Relaxed structures from a DFT study of Cu substituting for Ru at the coincidence interface of RuAl(110) with Si-terminated 3C-SiC(111)

They can include metastable forms and reference structures, such as a clean host or a free molecule. Learned potentials proposed many of the starting structures, and made any amorphous part.

A slab (Al78C80CuRu77Si80, net moment 19.6 μB), relaxed in r2SCAN with the first 66 atoms held:
316
Lattice="-8.9482 8.4365 0 -5.9655 -12.6547 0 0 0 33.66" pbc="T T F"
Si -3.815 -3.89 14.043
Si -0.074 -0.059 14.044
Si -10.504 2.497 14.022
Si -5.266 -9.76 14.102
Si -7.515 -7.658 14.121
Si -4.512 -6.818 14.068
Si -9.772 -5.571 14.098
Si -6.78 -4.674 14.054
Si -11.979 -3.455 14.092
Si -9.026 -2.583 14.074
Si -6.049 -1.75 14.074
Si -3.044 -0.958 14.117
Si -11.249 -0.465 14.066
Si -8.294 0.38 14.081
Si -5.274 1.254 14.079
Si -2.323 2.077 14.072
Si -7.533 3.328 14.097
Si -4.564 4.195 14.066
Si -9.776 5.386 14.07
Si -6.815 6.277 14.053
C -4.012 -8.504 14.644
C -8.513 -4.281 14.636
C -10.742 -2.168 14.622
C -6.299 4.602 14.642
C -7.003 -9.369 14.675
C -9.242 -7.257 14.709
C -3.278 -5.556 14.661
C -11.516 -5.171 14.701
C -5.529 -3.414 14.696
C -2.553 -2.675 14.686
C -7.768 -1.312 14.749
C -4.812 -0.457 14.726
C -10.011 0.809 14.672
C -7.011 1.589 14.706
C -4.04 2.533 14.726
C -9.258 3.713 14.658
C -8.579 6.693 14.696
C -6.235 -6.356 14.803
C -13.73 -3.068 14.751
C -1.851 0.372 14.762
Ru -6.372 -0.106 16.366
Ru -6.388 -4.475 16.504
Ru -9.369 -4.341 16.546
Ru -3.488 -0.151 16.487
Ru -0.463 -0.214 16.475
Ru -9.481 -8.559 16.567
Ru -6.478 -8.618 16.611
Ru -12.351 -4.352 16.628
Ru -3.326 -4.41 16.563
Ru -9.439 -0.077 16.608
Al -11.008 1.851 16.601
Al -7.975 -6.51 16.725
Al -10.937 -6.439 16.668
Al -4.968 -2.362 16.663
Al -13.923 -2.303 16.742
Al -2.024 -2.256 16.685
Al -10.909 -2.214 16.676
Al -7.884 -2.237 16.699
Ru -12.575 -0.149 16.739
Al -7.847 1.945 16.654
Al -4.851 2.02 16.721
Ru -6.439 4.141 16.685
Al -7.944 6.161 16.658
Al -7.885 -10.7 16.758
Al -4.991 -6.472 16.762
Ru -9.382 3.953 16.754
Cu -11.041 -6.769 4.792
Si -5.329 -9.724 6.528
Si -4.585 -6.775 6.525
Si -9.848 -5.557 6.507
Si -6.822 -4.67 6.52
Si -3.834 -3.818 6.513
Si -9.058 -2.559 6.52
Si -6.069 -1.707 6.519
Si -3.087 -0.863 6.519
Si -11.293 -0.449 6.527
Si -0.101 -0.022 6.515
Si -8.307 0.397 6.521
Si -5.325 1.251 6.517
Si -2.341 2.094 6.518
Si -10.544 2.506 6.518
Si -7.552 3.36 6.549
Si -4.596 4.261 6.505
Si -9.794 5.458 6.511
Si -6.75 6.289 6.506
Si -7.579 -7.612 6.556
Si -12.035 -3.409 6.554
C -7.059 -9.308 7.138
C -4.078 -8.467 7.131
C -6.315 -6.358 7.139
C -3.331 -5.513 7.118
C -8.572 -4.271 7.094
C -5.569 -3.404 7.123
C -13.772 -2.981 7.133
C -2.581 -2.558 7.122
C -10.787 -2.14 7.134
C -7.804 -1.299 7.126
C -4.82 -0.444 7.128
C -1.837 0.395 7.127
C -10.041 0.812 7.124
C -7.057 1.656 7.129
C -4.081 2.532 7.093
C -9.296 3.765 7.126
C -8.522 6.712 7.088
C -9.285 -7.203 7.205
C -11.537 -5.078 7.201
C -6.321 4.602 7.196
Si -7.054 -9.313 9.042
Si -4.071 -8.476 9.035
Si -6.31 -6.365 9.042
Si -3.326 -5.521 9.021
Si -8.553 -4.262 9.024
Si -5.561 -3.41 9.025
Si -13.767 -2.986 9.036
Si -2.58 -2.566 9.024
Si -10.779 -2.146 9.039
Si -7.796 -1.3 9.03
Si -4.815 -0.452 9.031
Si -1.833 0.39 9.03
Si -10.035 0.807 9.028
Si -7.049 1.653 9.033
Si -4.069 2.51 9.024
Si -9.291 3.759 9.029
Si -8.538 6.709 9.018
Si -9.29 -7.205 9.072
Si -11.531 -5.091 9.069
Si -6.311 4.604 9.064
C -5.057 -5.104 9.642
C -2.078 -4.26 9.639
C -7.294 -2.999 9.642
C -4.313 -2.146 9.65
C -1.33 -1.307 9.645
C -9.526 -0.885 9.646
C -11.771 1.223 9.64
C -8.784 2.066 9.645
C -6.552 -11.007 9.656
C -8.781 -8.9 9.675
C -5.803 -8.059 9.664
C -11.029 -6.786 9.682
C -8.04 -5.943 9.674
C -13.273 -4.679 9.661
C -10.273 -3.835 9.674
C -12.513 -1.733 9.653
C -6.545 -0.04 9.657
C -3.566 0.809 9.65
C -5.799 2.908 9.659
C -8.049 5.018 9.66
Si -5.049 -5.112 11.534
Si -13.266 -4.683 11.55
Si -2.075 -4.267 11.533
Si -7.288 -2.998 11.545
Si -4.31 -2.155 11.548
Si -9.524 -0.886 11.543
Si -11.763 1.21 11.536
Si -8.775 2.058 11.543
Si -6.545 -11.004 11.552
Si -8.779 -8.894 11.571
Si -5.791 -8.068 11.567
Si -11.029 -6.793 11.565
Si -8.033 -5.952 11.567
Si -10.269 -3.841 11.572
Si -12.502 -1.737 11.555
Si -1.331 -1.319 11.55
Si -6.543 -0.035 11.558
Si -3.561 0.803 11.557
Si -5.794 2.914 11.552
Si -8.046 5.006 11.554
C -3.81 -3.849 12.148
C -10.515 2.472 12.138
C -5.283 -9.77 12.182
C -7.515 -7.635 12.202
C -4.548 -6.798 12.168
C -9.772 -5.541 12.193
C -6.775 -4.694 12.165
C -12.014 -3.437 12.179
C -9.006 -2.575 12.172
C -6.04 -1.732 12.175
C -3.067 -0.897 12.196
C -11.251 -0.474 12.15
C -0.095 -0.045 12.167
C -8.275 0.367 12.172
C -5.286 1.226 12.182
C -2.312 2.058 12.182
C -7.527 3.308 12.174
C -4.55 4.176 12.166
C -9.778 5.425 12.165
C -6.811 6.279 12.165
Ru -6.447 -10.723 18.744
Al -7.959 -8.584 18.705
Ru -12.399 -6.479 18.74
Ru -3.458 -6.511 18.738
Ru -9.442 -6.444 18.729
Al -13.894 -4.378 18.744
Al -7.914 -4.36 18.678
Al -4.935 -4.379 18.676
Ru -9.408 -2.263 18.697
Ru -6.423 -2.257 18.672
Ru -12.409 -2.236 18.724
Ru -3.475 -2.238 18.696
Al -10.871 -0.157 18.747
Al -4.964 -0.155 18.697
Al -1.941 -0.174 18.729
Al -7.912 -0.148 18.704
Ru -3.438 1.926 18.743
Ru -9.437 1.999 18.667
Ru -6.419 1.953 18.694
Ru -9.421 6.146 18.677
Al -5.02 -8.596 18.827
Ru -6.462 -6.478 18.765
Al -10.941 -4.347 18.761
Al -10.987 4.076 18.791
Al -7.885 4.071 18.833
Al -4.901 4.068 18.75
Ru -9.411 -8.588 20.843
Al -7.949 -6.468 20.848
Ru -9.417 -4.358 20.836
Ru -6.438 -4.362 20.809
Ru -3.486 -4.37 20.839
Al -13.896 -2.261 20.849
Al -10.908 -2.255 20.833
Al -7.922 -2.253 20.815
Al -4.96 -2.253 20.821
Al -1.971 -2.268 20.815
Ru -3.459 -0.16 20.832
Ru -0.47 -0.168 20.837
Ru -9.41 -0.14 20.823
Ru -6.441 -0.145 20.817
Al -10.908 1.961 20.832
Al -7.933 1.965 20.817
Al -4.949 1.954 20.842
Al -7.921 6.165 20.841
Al -7.929 -10.716 20.857
Ru -6.474 -8.595 20.867
Al -10.921 -6.474 20.856
Al -4.949 -6.489 20.852
Ru -12.411 -4.371 20.855
Ru -12.399 -0.152 20.86
Ru -9.431 4.066 20.851
Ru -6.417 4.062 20.861
Al -4.953 -8.591 22.948
Al -7.924 -4.367 22.937
Al -4.962 -4.373 22.943
Ru -9.419 -2.258 22.948
Ru -6.441 -2.258 22.948
Ru -3.465 -2.264 22.94
Al -10.904 -0.15 22.942
Al -4.952 -0.15 22.935
Al -1.971 -0.153 22.941
Al -7.93 -0.148 22.936
Al -10.924 4.063 22.941
Ru -9.431 6.171 22.94
Ru -6.436 -10.703 22.959
Al -7.939 -8.593 22.968
Ru -12.406 -6.478 22.991
Ru -9.421 -6.476 22.953
Ru -6.442 -6.48 22.953
Ru -3.457 -6.48 22.958
Al -13.894 -4.378 22.962
Al -10.913 -4.372 22.956
Ru -12.401 -2.259 22.957
Ru -9.42 1.959 22.951
Ru -6.443 1.954 22.952
Ru -3.463 1.956 22.954
Al -7.924 4.071 22.954
Al -4.948 4.072 22.966
Ru -9.424 -8.582 25.047
Ru -6.44 -8.589 25.048
Al -7.927 -6.475 25.049
Ru -9.414 -4.369 25.037
Ru -6.436 -4.367 25.038
Ru -3.463 -4.372 25.034
Al -1.975 -2.263 25.037
Ru -12.409 -0.153 25.035
Ru -9.421 -0.152 25.042
Ru -3.461 -0.153 25.037
Ru -0.481 -0.158 25.037
Ru -6.436 -0.15 25.031
Ru -9.429 4.068 25.036
Al -7.934 -10.697 25.056
Al -10.895 -6.475 25.059
Al -4.955 -6.48 25.062
Ru -12.403 -4.375 25.102
Al -13.909 -2.259 25.063
Al -10.899 -2.255 25.064
Al -7.926 -2.257 25.06
Al -4.947 -2.261 25.056
Al -10.916 1.955 25.06
Al -7.94 1.953 25.062
Al -4.94 1.956 25.058
Ru -6.444 4.076 25.104
Al -7.955 6.176 25.05
Al -7.929 -8.598 27.129
Al -4.952 -8.591 27.127
Ru -9.388 -6.468 27.132
Al -4.947 -4.37 27.121
Al -13.962 -4.335 27.111
Al -10.843 -4.312 27.114
Al -7.917 -4.334 27.123
Ru -12.415 -2.283 27.146
Ru -3.445 -2.263 27.147
Al -10.936 -0.167 27.127
Al -7.907 -0.141 27.127
Al -4.945 -0.149 27.122
Al -1.972 -0.137 27.12
Ru -6.432 1.976 27.144
Al -10.929 4.03 27.117
Al -8.004 4.009 27.113
Al -4.89 4.034 27.117
Ru -9.464 6.169 27.123
Ru -6.454 -10.684 27.162
Ru -6.452 -6.474 27.156
Ru -3.473 -6.49 27.153
Ru -6.421 -2.252 27.155
Ru -9.399 -2.228 27.161
Ru -9.444 1.924 27.157
Ru -3.447 1.947 27.161
